Relaxed structures from a DFT study of interstitial N in Si3N4 (P63/m)

They can include metastable forms and reference structures, such as a clean host or a free molecule. Learned potentials proposed many of the starting structures, and made any amorphous part.

A periodic cell (N97Si72, net moment 1 μB), relaxed in DD-r2SCAN (24.8% exact exchange):
169
Lattice="0 -13.1054 0 11.3496 -6.5527 0 -3.7832 6.5527 11.5686" pbc="T T T"
N 8.576 -15.269 0.717
Si 5.378 -14.697 0.704
Si 9.972 -14.255 0.723
N 5.353 -12.981 0.69
N 1.302 -11.245 0.702
N 8.934 -11.147 0.719
Si -0.212 -10.445 0.718
Si 7.375 -10.423 0.714
N 0.008 -8.732 0.732
N 7.587 -8.723 0.725
N 4.811 -8.604 0.706
Si 9.171 -8.05 0.724
Si 1.55 -7.973 0.708
Si 6.246 -7.659 0.707
N 1.304 -6.282 0.684
N 8.981 -6.339 0.721
N 5.15 -4.603 0.717
Si 3.563 -3.914 0.719
N 1.003 -2.231 0.702
N 3.776 -2.206 0.723
Si 2.374 -1.197 0.724
N 10.324 -17.465 2.169
Si 7.788 -15.778 2.167
N 6.188 -15.134 2.169
N 2.184 -13.43 2.171
N 9.931 -13.312 2.17
Si 5.404 -12.14 2.172
Si 2.113 -11.684 2.17
Si 9.755 -11.596 2.172
N 3.84 -11.494 2.171
N 6.59 -10.928 2.172
N 3.298 -10.311 2.17
Si 3.964 -8.777 2.17
N 9.993 -8.495 2.172
N 2.421 -8.096 2.17
N 6.2 -6.739 2.17
Si 1.341 -5.392 2.17
Si 8.951 -5.398 2.168
Si 5.989 -5.027 2.168
N -0.027 -4.361 2.173
N 2.766 -4.418 2.168
N 7.574 -4.373 2.167
Si 0.204 -2.667 2.173
N 8.576 -15.267 3.617
Si 5.377 -14.697 3.633
Si 9.972 -14.255 3.616
N 1.303 -11.244 3.639
N 8.935 -11.147 3.626
Si -0.212 -10.445 3.62
Si 7.375 -10.424 3.63
N 0.009 -8.732 3.607
N 7.588 -8.723 3.618
N 4.812 -8.604 3.634
Si 9.171 -8.051 3.62
Si 1.55 -7.973 3.632
Si 6.246 -7.659 3.632
N 8.982 -6.34 3.614
N 5.148 -4.603 3.618
Si 3.562 -3.914 3.618
N 1.002 -2.231 3.644
N 3.775 -2.206 3.615
Si 2.373 -1.197 3.617
N 5.353 -12.98 3.654
N 1.303 -6.282 3.656
Si 2.199 -11.623 5.047
N 3.795 -10.933 4.994
Si 3.99 -9.208 5.034
N 2.413 -8.493 5.042
Si 5.183 -11.969 5.052
N 6.551 -10.914 5.063
N -1.412 -6.763 5.066
N 6.211 -6.736 5.08
Si 1.344 -5.374 5.096
Si 8.946 -5.402 5.063
Si -1.596 -5.049 5.077
Si 5.991 -5.029 5.069
N -0.03 -4.36 5.119
N 2.763 -4.393 5.072
N 7.575 -4.371 5.057
Si 0.193 -2.668 5.089
Si 7.788 -2.672 5.068
N 6.191 -2.031 5.085
N -1.369 -1.949 5.072
N 2.402 -0.232 5.057
N -1.029 2.189 5.067
N 8.583 -15.269 6.511
N 5.201 -12.907 6.502
N 1.378 -11.152 6.496
N 8.925 -11.153 6.522
Si -0.202 -10.445 6.502
Si 7.356 -10.438 6.516
N 0.007 -8.737 6.503
N 4.796 -8.72 6.489
N 7.568 -8.734 6.515
Si 1.587 -8.059 6.502
Si 9.15 -8.06 6.517
Si -1.37 -7.705 6.511
Si 6.194 -7.7 6.509
N 1.393 -6.344 6.523
N 8.977 -6.347 6.505
N 5.147 -4.6 6.511
Si 3.572 -3.898 6.513
N 1.012 -2.169 6.525
N 3.785 -2.193 6.516
Si 5.369 -1.526 6.512
Si 2.412 -1.161 6.51
Si 5.165 -11.958 7.948
N 3.788 -10.926 7.933
Si 3.997 -9.217 7.938
N 2.42 -8.515 7.942
N 7.565 -4.37 7.942
N 2.385 -0.21 7.95
Si -2.407 1.152 7.944
Si 2.204 1.506 7.944
N -1.009 2.163 7.946
N 6.554 -10.935 7.958
N -1.394 -6.761 7.958
N 6.163 -6.76 7.955
Si 1.373 -5.407 7.971
Si -1.584 -5.046 7.965
Si 5.981 -5.044 7.954
N -0.001 -4.371 7.988
N 2.763 -4.386 7.958
Si 0.21 -2.662 7.973
Si 7.776 -2.662 7.951
N -1.367 -1.961 7.962
N 6.198 -1.965 7.959
Si 7.362 -10.444 9.404
N 0.005 -8.746 9.388
N 4.799 -8.722 9.386
N 7.572 -8.736 9.403
Si 1.589 -8.079 9.392
Si -1.367 -7.712 9.4
Si 6.193 -7.706 9.397
N 1.416 -6.357 9.413
N -2.41 -4.601 9.413
N 5.138 -4.599 9.395
Si 3.57 -3.886 9.398
N 1.01 -2.164 9.421
N 3.783 -2.181 9.399
Si -2.198 -1.505 9.405
Si 5.365 -1.507 9.398
Si 2.41 -1.147 9.399
N -2.389 0.209 9.388
N 5.193 0.208 9.394
N 1.371 1.954 9.389
Si -0.205 2.654 9.391
N -2.768 4.386 9.394
Si 5.164 -11.955 10.839
N 3.793 -10.925 10.84
N 6.537 -10.916 10.839
Si 4.005 -9.225 10.832
N 2.409 -8.583 10.82
N 6.152 -6.764 10.843
Si 5.97 -5.049 10.837
N 7.536 -4.359 10.798
Si 7.76 -2.667 10.827
N 6.197 -1.947 10.842
N 2.428 -0.183 10.827
Si -2.438 1.18 10.815
Si 2.209 1.524 10.834
N -1.017 2.159 10.832
N -1.379 -6.784 10.853
Si 1.398 -5.417 10.861
Si -1.585 -5.07 10.862
N 0.01 -4.38 10.917
N 2.765 -4.361 10.851
Si 0.205 -2.655 10.875
N -1.372 -1.942 10.866

A periodic cell (N97Si72, charge -1), relaxed in DD-r2SCAN (24.8% exact exchange):
169
Lattice="0 -13.1054 0 11.3496 -6.5527 0 -3.7832 6.5527 11.5686" pbc="T T T"
N 8.577 -15.323 0.703
Si 5.383 -14.613 0.717
Si 9.936 -14.267 0.714
N 5.208 -12.898 0.726
N 1.366 -11.152 0.723
N 8.949 -11.124 0.72
Si -0.216 -10.452 0.732
Si 7.368 -10.446 0.732
N -0.016 -8.733 0.739
N 4.797 -8.722 0.72
N 7.563 -8.74 0.73
Si 9.151 -8.08 0.722
Si 1.577 -8.05 0.731
Si 6.19 -7.703 0.725
N 8.929 -6.371 0.705
N 1.496 -6.334 0.698
N 5.147 -4.585 0.715
Si 3.574 -3.862 0.709
N 1.013 -2.165 0.723
N 3.8 -2.159 0.691
Si 2.412 -1.152 0.717
N 10.327 -17.6 2.141
N 9.78 -13.334 2.126
N 2.408 -8.611 2.14
N 2.753 -4.292 2.129
Si 7.793 -15.763 2.183
N 6.209 -15.061 2.166
N 2.389 -13.319 2.161
Si 5.177 -11.964 2.174
Si 2.209 -11.609 2.161
Si 9.768 -11.619 2.168
N 3.797 -10.945 2.169
N 6.567 -10.945 2.176
Si 3.998 -9.238 2.159
N 9.988 -8.52 2.169
N 6.155 -6.755 2.168
Si 1.397 -5.447 2.22
Si 8.895 -5.436 2.155
Si 5.962 -5.035 2.169
N 0.005 -4.397 2.183
N 7.549 -4.372 2.169
Si 0.219 -2.693 2.172
N 0.695 -6.805 3.223
Si 1.456 -8.282 3.535
N 8.605 -15.267 3.615
Si 5.381 -14.609 3.615
Si 10.096 -14.234 3.599
N 5.201 -12.894 3.622
N 1.364 -11.209 3.611
N 8.954 -11.134 3.624
Si -0.261 -10.618 3.617
Si 7.372 -10.45 3.621
N -0.096 -8.965 3.635
N 4.79 -8.722 3.605
N 7.559 -8.741 3.616
Si 9.145 -8.077 3.611
Si 6.183 -7.703 3.612
N 8.925 -6.367 3.612
N 5.127 -4.59 3.617
Si 3.554 -3.863 3.603
N 1.01 -2.154 3.619
N 3.799 -2.157 3.609
Si 2.414 -1.147 3.614
N 1.881 -6.043 3.766
Si 3.956 -9.197 5.039
N 2.355 -8.541 5.016
Si 7.794 -2.656 5.042
Si 5.161 -11.941 5.058
Si 2.204 -11.603 5.062
N 3.779 -10.913 5.052
N 6.56 -10.937 5.063
N -1.434 -6.765 5.081
N 6.152 -6.753 5.058
Si 8.895 -5.439 5.072
Si -1.567 -5.052 5.068
Si 5.966 -5.031 5.06
N 7.552 -4.369 5.061
N 0.006 -4.349 5.101
N 2.797 -4.213 5.131
Si 0.207 -2.64 5.068
N 6.21 -1.951 5.064
N -1.375 -1.949 5.066
N 2.395 -0.209 5.068
N -1.02 2.047 5.09
Si 1.457 -5.265 5.17
N 8.582 -15.293 6.511
N 5.202 -12.876 6.505
N 1.369 -11.147 6.503
N 8.941 -11.137 6.512
Si -0.215 -10.455 6.495
Si 7.361 -10.449 6.509
N -0.013 -8.739 6.496
N 4.767 -8.7 6.486
N 7.549 -8.742 6.507
Si 9.133 -8.074 6.514
Si 1.567 -8.046 6.474
Si -1.391 -7.706 6.504
Si 6.177 -7.701 6.499
N 8.918 -6.368 6.525
N 1.426 -6.319 6.539
N 5.162 -4.579 6.524
N 1.011 -2.14 6.518
Si 5.396 -1.481 6.511
Si 2.417 -1.136 6.519
Si 3.615 -3.825 6.555
N 3.815 -2.13 6.561
N 3.781 -10.914 7.943
Si 3.978 -9.204 7.936
N 2.403 -8.505 7.931
N -1.012 2.16 7.945
Si 5.158 -11.944 7.953
N 6.555 -10.935 7.957
N -1.408 -6.755 7.953
N 6.151 -6.761 7.95
Si 1.39 -5.388 7.983
Si -1.579 -5.038 7.955
Si 5.988 -5.043 7.962
N 0.007 -4.362 7.971
N 2.78 -4.358 7.977
N 7.569 -4.373 7.965
Si 0.206 -2.652 7.958
Si 7.781 -2.668 7.955
N -1.377 -1.965 7.955
N 6.215 -1.947 7.958
N 2.38 -0.194 7.965
Si -2.41 1.144 7.958
Si 2.198 1.52 7.951
Si 7.357 -10.443 9.404
N 0.003 -8.725 9.379
N 4.789 -8.726 9.384
N 7.56 -8.735 9.401
Si 1.586 -8.059 9.387
Si -1.375 -7.698 9.396
Si 6.182 -7.706 9.395
N 1.414 -6.341 9.415
N -2.414 -4.59 9.4
N 5.161 -4.585 9.408
Si 3.585 -3.882 9.422
N 1.009 -2.158 9.404
N 3.789 -2.175 9.418
Si -2.204 -1.51 9.405
Si 5.374 -1.507 9.4
Si 2.408 -1.145 9.406
N -2.371 0.206 9.401
N 5.187 0.208 9.391
N 1.369 1.97 9.394
Si -0.207 2.674 9.384
N -2.764 4.384 9.401
Si 5.153 -11.964 10.842
N 3.777 -10.936 10.828
N 6.552 -10.948 10.846
Si 3.987 -9.233 10.832
N 2.42 -8.514 10.831
N -1.404 -6.755 10.842
N 6.147 -6.763 10.837
Si -1.585 -5.039 10.847
N 7.58 -4.377 10.848
Si 0.199 -2.658 10.847
Si 7.784 -2.669 10.848
N -1.381 -1.976 10.843
N 6.205 -1.962 10.843
N 2.369 -0.205 10.849
Si -2.375 1.156 10.848
Si 2.191 1.51 10.843
N -1.006 2.2 10.823
Si 1.381 -5.398 10.858
Si 5.996 -5.043 10.853
N 0.002 -4.369 10.851
N 2.775 -4.383 10.857

A periodic cell (N97Si72, charge +1), relaxed in r2SCAN:
169
Lattice="0 -13.173 0 11.4081 -6.5865 0 -3.8027 6.5865 11.6245" pbc="T T T"
N 8.616 -15.348 0.723
Si 5.396 -14.78 0.706
Si 10.014 -14.324 0.726
N 5.362 -13.038 0.693
N 1.327 -11.265 0.708
N 8.991 -11.201 0.719
Si -0.227 -10.49 0.719
Si 7.435 -10.471 0.706
N -0.003 -8.775 0.733
N 7.625 -8.765 0.728
N 4.827 -8.669 0.708
Si 9.221 -8.089 0.726
Si 1.55 -8.031 0.704
Si 6.276 -7.702 0.709
N 9.023 -6.372 0.725
N 1.339 -6.33 0.697
N 5.176 -4.618 0.722
Si 3.58 -3.935 0.722
N 1.005 -2.238 0.707
N 3.787 -2.213 0.73
Si 2.378 -1.205 0.72
N 10.383 -17.567 2.18
Si 7.824 -15.859 2.179
N 6.22 -15.19 2.18
N 2.19 -13.489 2.181
N 9.978 -13.379 2.181
Si 5.547 -12.24 2.183
Si 2.063 -11.767 2.181
Si 9.812 -11.656 2.182
N 3.926 -11.587 2.183
N 6.664 -10.985 2.183
N 3.388 -10.475 2.18
Si 4.001 -8.815 2.18
N 10.044 -8.54 2.181
N 2.414 -8.25 2.18
N 6.209 -6.781 2.18
Si 1.355 -5.421 2.181
Si 8.992 -5.427 2.179
Si 6.014 -5.053 2.179
N -0.02 -4.389 2.183
N 2.781 -4.438 2.179
N 7.609 -4.395 2.177
Si 0.202 -2.685 2.182
N 8.616 -15.347 3.634
Si 10.014 -14.324 3.635
N 8.992 -11.202 3.646
Si -0.227 -10.49 3.641
N -0.002 -8.775 3.628
N 7.626 -8.765 3.634
Si 9.221 -8.089 3.637
N 9.023 -6.373 3.632
N 5.175 -4.619 3.635
Si 3.579 -3.935 3.635
N 3.787 -2.213 3.629
Si 2.378 -1.205 3.641
Si 5.395 -14.78 3.654
N 5.363 -13.038 3.672
N 1.328 -11.264 3.654
Si 7.436 -10.471 3.659
N 4.827 -8.671 3.653
Si 1.551 -8.031 3.656
Si 6.276 -7.702 3.651
N 1.339 -6.33 3.664
N 1.004 -2.238 3.657
N 3.814 -10.988 5.003
Si 5.215 -12.021 5.09
Si 2.209 -11.678 5.085
N 6.591 -10.971 5.086
Si 4.005 -9.252 5.08
N 2.421 -8.546 5.072
N -1.419 -6.797 5.091
N 6.227 -6.775 5.101
Si 1.361 -5.409 5.115
Si 8.989 -5.431 5.089
Si -1.596 -5.076 5.104
Si 6.018 -5.054 5.093
N -0.021 -4.388 5.137
N 2.779 -4.416 5.095
N 7.611 -4.394 5.082
Si 0.194 -2.685 5.111
Si 7.826 -2.686 5.094
N -1.376 -1.962 5.094
N 6.222 -2.029 5.106
N 2.404 -0.226 5.079
N -1.031 2.191 5.092
N 8.626 -15.348 6.542
N 5.224 -12.97 6.534
N 1.384 -11.204 6.53
Si -0.207 -10.498 6.538
N 0.004 -8.782 6.537
N 4.821 -8.765 6.527
N 7.607 -8.778 6.544
Si 1.591 -8.102 6.54
Si 9.198 -8.101 6.546
Si -1.38 -7.744 6.543
Si 6.227 -7.738 6.543
N 9.02 -6.38 6.537
N 5.173 -4.62 6.541
Si 3.591 -3.916 6.543
N 3.803 -2.2 6.543
Si 5.394 -1.531 6.546
Si 2.421 -1.165 6.542
N 8.974 -11.208 6.552
Si 7.399 -10.491 6.552
N 1.404 -6.379 6.552
N 1.017 -2.18 6.552
Si 5.19 -12.018 7.99
N 3.806 -10.981 7.968
N 6.588 -10.995 7.996
Si 4.015 -9.263 7.985
N 2.431 -8.558 7.985
N -1.404 -6.794 7.996
N 6.193 -6.794 7.994
Si 1.382 -5.433 8.004
Si -1.591 -5.072 8.001
Si 6.012 -5.069 7.991
N 0 -4.393 8.029
N 2.778 -4.408 7.995
N 7.604 -4.392 7.982
Si 0.209 -2.676 8.004
Si 7.815 -2.676 7.99
N -1.375 -1.973 7.997
N 6.23 -1.972 7.996
N 2.393 -0.208 7.988
Si -2.421 1.157 7.984
Si 2.213 1.516 7.987
N -1.015 2.173 7.987
Si 7.398 -10.497 9.448
N 0.003 -8.787 9.44
N 4.823 -8.766 9.437
N 7.608 -8.782 9.448
Si 1.594 -8.118 9.438
Si -1.379 -7.751 9.443
Si 6.223 -7.745 9.443
N 5.168 -4.62 9.44
Si 3.593 -3.905 9.438
N 3.802 -2.191 9.444
Si -2.213 -1.515 9.444
Si 5.394 -1.515 9.443
Si 2.423 -1.152 9.441
N -2.398 0.207 9.435
N 5.216 0.208 9.441
N 1.377 1.968 9.437
Si -0.208 2.67 9.438
N -2.784 4.409 9.44
N 1.421 -6.386 9.458
N -2.422 -4.62 9.456
N 1.016 -2.175 9.459
Si 5.186 -12.017 10.892
N 3.809 -10.981 10.893
N 6.574 -10.981 10.893
Si 4.023 -9.273 10.887
N 2.421 -8.615 10.878
N -1.396 -6.813 10.907
N 6.184 -6.798 10.896
Si 1.412 -5.434 10.9
Si -1.594 -5.092 10.901
Si 6.008 -5.075 10.885
N 2.786 -4.383 10.904
N 7.584 -4.388 10.857
Si 0.201 -2.665 10.906
Si 7.8 -2.685 10.879
N -1.383 -1.961 10.913
N 6.23 -1.96 10.894
N 2.424 -0.187 10.883
Si -2.441 1.178 10.871
Si 2.216 1.532 10.888
N -1.021 2.169 10.887
N 0.011 -4.401 10.985

A periodic cell (N97Si72, net moment 1 μB), relaxed in r2SCAN:
169
Lattice="0 -13.173 0 11.4081 -6.5865 0 -3.8027 6.5865 11.6245" pbc="T T T"
N 8.619 -15.346 0.721
Si 5.405 -14.773 0.708
Si 10.022 -14.328 0.727
N 5.383 -13.048 0.693
N 1.308 -11.303 0.705
N 8.98 -11.204 0.722
Si -0.213 -10.499 0.721
Si 7.413 -10.477 0.717
N 0.008 -8.777 0.735
N 7.627 -8.768 0.729
N 4.836 -8.647 0.71
Si 9.219 -8.091 0.727
Si 1.558 -8.014 0.711
Si 6.278 -7.698 0.711
N 9.029 -6.372 0.724
N 1.311 -6.315 0.687
N 5.176 -4.627 0.72
Si 3.582 -3.935 0.722
N 1.009 -2.242 0.705
N 3.795 -2.218 0.726
Si 2.386 -1.202 0.728
N 10.377 -17.556 2.18
Si 7.828 -15.859 2.178
N 6.22 -15.213 2.179
N 2.193 -13.498 2.181
N 9.982 -13.38 2.18
Si 5.435 -12.203 2.182
Si 2.124 -11.742 2.181
Si 9.806 -11.656 2.182
N 3.863 -11.557 2.182
N 6.625 -10.984 2.183
N 3.312 -10.363 2.18
Si 3.984 -8.824 2.181
N 10.045 -8.538 2.182
N 2.432 -8.138 2.18
N 6.233 -6.774 2.18
Si 1.348 -5.42 2.181
Si 8.998 -5.426 2.178
Si 6.019 -5.053 2.178
N -0.027 -4.384 2.183
N 2.78 -4.442 2.179
N 7.614 -4.395 2.177
Si 0.205 -2.681 2.183
N 8.619 -15.345 3.634
Si 10.023 -14.328 3.633
N 8.981 -11.204 3.644
Si -0.213 -10.499 3.638
Si 7.414 -10.477 3.648
N 0.008 -8.777 3.625
N 7.627 -8.768 3.635
Si 9.219 -8.092 3.637
Si 1.558 -8.014 3.649
Si 6.278 -7.699 3.649
N 9.029 -6.373 3.632
N 5.174 -4.628 3.636
Si 3.581 -3.935 3.635
N 3.794 -2.218 3.632
Si 2.385 -1.203 3.634
Si 5.405 -14.773 3.651
N 5.383 -13.048 3.672
N 1.309 -11.302 3.657
N 4.837 -8.648 3.651
N 1.311 -6.315 3.674
N 1.008 -2.242 3.662
N 3.814 -10.989 5.018
Si 5.21 -12.031 5.077
Si 2.21 -11.683 5.072
N 6.585 -10.97 5.088
Si 4.01 -9.256 5.058
N 2.425 -8.537 5.066
N -1.42 -6.797 5.09
N 6.243 -6.771 5.104
Si 1.352 -5.402 5.12
Si 8.993 -5.429 5.087
Si -1.604 -5.075 5.101
Si 6.021 -5.055 5.093
N -0.03 -4.382 5.144
N 2.777 -4.417 5.097
N 7.614 -4.394 5.082
Si 0.194 -2.682 5.113
Si 7.828 -2.685 5.093
N -1.376 -1.959 5.096
N 6.223 -2.042 5.11
N 2.414 -0.233 5.082
N -1.034 2.2 5.092
N 8.627 -15.347 6.543
N 5.229 -12.974 6.533
N 1.384 -11.21 6.528
Si -0.203 -10.499 6.534
Si 7.394 -10.492 6.548
N 0.007 -8.782 6.535
N 4.82 -8.764 6.52
N 7.607 -8.778 6.547
Si 1.595 -8.101 6.534
Si 9.198 -8.101 6.548
Si -1.378 -7.744 6.543
Si 6.226 -7.739 6.54
N 9.024 -6.38 6.537
N 5.173 -4.625 6.542
Si 3.591 -3.918 6.545
N 3.805 -2.204 6.548
Si 5.396 -1.534 6.544
Si 2.425 -1.167 6.541
N 8.97 -11.21 6.553
N 1.401 -6.377 6.555
N 1.017 -2.18 6.557
Si 5.192 -12.02 7.986
N 3.807 -10.982 7.971
N 6.588 -10.992 7.996
Si 4.017 -9.264 7.976
N 2.433 -8.559 7.98
N -1.402 -6.796 7.996
N 6.194 -6.795 7.994
Si 1.38 -5.435 8.01
Si -1.592 -5.072 8.004
Si 6.011 -5.07 7.992
N -0.001 -4.393 8.027
N 2.777 -4.409 7.997
N 7.604 -4.392 7.98
Si 0.211 -2.676 8.012
Si 7.816 -2.676 7.99
N -1.374 -1.971 8.001
N 6.231 -1.975 7.998
N 2.397 -0.211 7.988
Si -2.42 1.158 7.982
Si 2.215 1.513 7.982
N -1.014 2.174 7.985
Si 7.4 -10.498 9.45
N 0.005 -8.791 9.434
N 4.824 -8.766 9.432
N 7.611 -8.781 9.449
Si 1.597 -8.121 9.437
Si -1.374 -7.752 9.445
Si 6.225 -7.746 9.443
N 5.164 -4.623 9.44
Si 3.588 -3.906 9.443
N 3.803 -2.192 9.444
Si 5.393 -1.515 9.443
Si 2.422 -1.153 9.444
N -2.401 0.21 9.433
N 5.221 0.208 9.439
N 1.378 1.963 9.434
Si -0.206 2.668 9.437
N -2.782 4.409 9.439
N 1.425 -6.39 9.459
N -2.423 -4.625 9.458
N 1.015 -2.174 9.467
Si -2.209 -1.513 9.45
Si 5.19 -12.016 10.891
N 3.812 -10.981 10.893
N 6.57 -10.973 10.891
Si 4.026 -9.273 10.885
N 2.422 -8.628 10.873
N -1.387 -6.819 10.905
N 6.183 -6.798 10.895
Si 1.406 -5.445 10.914
Si -1.594 -5.096 10.914
Si 6 -5.075 10.889
N 2.779 -4.383 10.904
N 7.575 -4.382 10.85
Si 0.206 -2.669 10.928
Si 7.8 -2.681 10.88
N -1.379 -1.951 10.918
N 6.23 -1.957 10.894
N 2.44 -0.184 10.88
Si -2.45 1.186 10.867
Si 2.22 1.531 10.887
N -1.022 2.169 10.885
N 0.01 -4.403 10.971

A periodic cell (N97Si72, charge -1), relaxed in r2SCAN:
169
Lattice="0 -13.173 0 11.4081 -6.5865 0 -3.8027 6.5865 11.6245" pbc="T T T"
N 8.622 -15.402 0.706
Si 5.411 -14.689 0.72
Si 9.987 -14.34 0.717
N 5.235 -12.965 0.73
N 1.373 -11.209 0.727
N 8.994 -11.181 0.723
Si -0.217 -10.505 0.735
Si 7.405 -10.5 0.735
N -0.016 -8.778 0.742
N 4.822 -8.767 0.723
N 7.602 -8.785 0.733
Si 1.585 -8.09 0.733
Si 9.198 -8.121 0.725
Si 6.222 -7.742 0.729
N 1.504 -6.366 0.7
N 8.976 -6.403 0.709
N 5.172 -4.61 0.719
Si 3.592 -3.882 0.713
N 1.019 -2.175 0.727
N 3.82 -2.17 0.696
Si 2.424 -1.158 0.721
N 9.826 -13.402 2.135
N 2.767 -4.316 2.14
N 10.381 -17.69 2.153
Si 7.834 -15.844 2.194
N 6.242 -15.138 2.177
N 2.401 -13.388 2.172
Si 5.203 -12.026 2.185
Si 2.22 -11.669 2.172
Si 9.818 -11.678 2.178
N 3.816 -11.001 2.18
N 6.601 -11.002 2.186
Si 4.018 -9.285 2.17
N 2.422 -8.651 2.15
N 10.04 -8.563 2.179
N 6.186 -6.79 2.179
Si 1.403 -5.477 2.233
Si 8.942 -5.463 2.166
Si 5.993 -5.061 2.18
N 0.005 -4.418 2.194
N 7.588 -4.394 2.18
Si 0.22 -2.706 2.182
N 0.685 -6.839 3.226
N 8.65 -15.345 3.633
Si 5.409 -14.684 3.632
Si 10.147 -14.307 3.617
N 5.229 -12.96 3.639
N 1.37 -11.268 3.629
N 8.999 -11.192 3.642
Si -0.261 -10.671 3.636
Si 7.41 -10.504 3.638
N 4.814 -8.766 3.623
N 7.598 -8.786 3.633
Si 1.465 -8.316 3.552
Si 9.192 -8.118 3.628
Si 6.214 -7.743 3.63
N 8.972 -6.4 3.63
N 5.154 -4.614 3.634
Si 3.573 -3.882 3.62
N 1.015 -2.164 3.636
N 3.818 -2.168 3.626
Si 2.427 -1.153 3.632
N -0.094 -9.009 3.656
N 1.906 -6.081 3.787
N 2.367 -8.585 5.041
Si 5.188 -12.002 5.082
Si 2.215 -11.663 5.087
N 3.799 -10.969 5.077
N 6.593 -10.994 5.087
Si 3.976 -9.244 5.063
N -1.442 -6.799 5.106
N 6.183 -6.787 5.082
Si 8.941 -5.467 5.097
Si -1.575 -5.078 5.092
Si 5.997 -5.057 5.085
N 0.007 -4.373 5.124
N 7.591 -4.392 5.085
Si 0.208 -2.655 5.092
Si 7.835 -2.67 5.066
N -1.381 -1.959 5.091
N 6.243 -1.961 5.089
N 2.407 -0.21 5.093
N -1.025 2.057 5.115
Si 1.465 -5.295 5.195
N 2.811 -4.236 5.155
N 8.626 -15.372 6.542
N 5.229 -12.943 6.537
N 1.375 -11.204 6.535
N 8.986 -11.195 6.544
Si -0.217 -10.509 6.527
Si 7.398 -10.503 6.541
N -0.013 -8.784 6.529
N 7.588 -8.787 6.539
N 4.792 -8.745 6.517
Si 1.576 -8.088 6.507
Si 9.18 -8.115 6.545
Si -1.398 -7.745 6.537
Si 6.208 -7.741 6.531
N 1.016 -2.151 6.55
Si 5.424 -1.489 6.542
N 1.434 -6.353 6.571
N 8.965 -6.401 6.556
N 5.188 -4.603 6.555
Si 3.634 -3.846 6.586
N 3.834 -2.142 6.592
Si 2.429 -1.142 6.551
Si 5.185 -12.006 7.991
N 3.801 -10.97 7.982
N 6.588 -10.992 7.995
Si 3.998 -9.252 7.975
N 2.416 -8.549 7.97
N -1.416 -6.79 7.992
N 6.182 -6.795 7.988
Si 1.397 -5.416 8.022
Si -1.588 -5.064 7.994
Si 6.019 -5.069 8.001
N 0.006 -4.384 8.009
N 2.794 -4.381 8.015
N 7.608 -4.396 8.003
Si 0.207 -2.665 7.996
Si 7.822 -2.681 7.994
N -1.384 -1.975 7.993
N 6.247 -1.957 7.996
N 2.392 -0.195 8.003
Si -2.422 1.15 7.996
Si 2.209 1.527 7.99
N -1.018 2.17 7.984
Si 7.395 -10.497 9.45
N 0.003 -8.77 9.425
N 4.814 -8.77 9.43
N 7.599 -8.78 9.447
Si 1.594 -8.1 9.433
Si -1.383 -7.738 9.442
Si 6.213 -7.745 9.44
N -2.427 -4.614 9.446
N 1.015 -2.168 9.449
Si 5.402 -1.515 9.445
N -2.383 0.206 9.445
N 5.214 0.208 9.437
N 1.375 1.979 9.44
Si -0.208 2.688 9.43
N -2.779 4.407 9.446
N 1.422 -6.374 9.461
N 5.187 -4.609 9.453
Si 3.603 -3.902 9.467
N 3.808 -2.186 9.463
Si -2.215 -1.518 9.45
Si 2.42 -1.151 9.451
Si 5.179 -12.025 10.894
N 3.796 -10.992 10.881
N 6.586 -11.006 10.899
Si 4.007 -9.28 10.884
N 2.433 -8.558 10.884
N -1.412 -6.789 10.894
N 6.178 -6.797 10.889
Si 1.388 -5.426 10.911
Si -1.593 -5.065 10.9
Si 6.026 -5.068 10.905
N 0.002 -4.392 10.904
N 2.789 -4.406 10.91
N 7.62 -4.399 10.9
Si 0.2 -2.672 10.899
Si 7.824 -2.682 10.901
N -1.388 -1.986 10.895
N 6.238 -1.972 10.896
N 2.381 -0.206 10.901
Si -2.387 1.161 10.9
Si 2.202 1.518 10.896
N -1.011 2.211 10.876
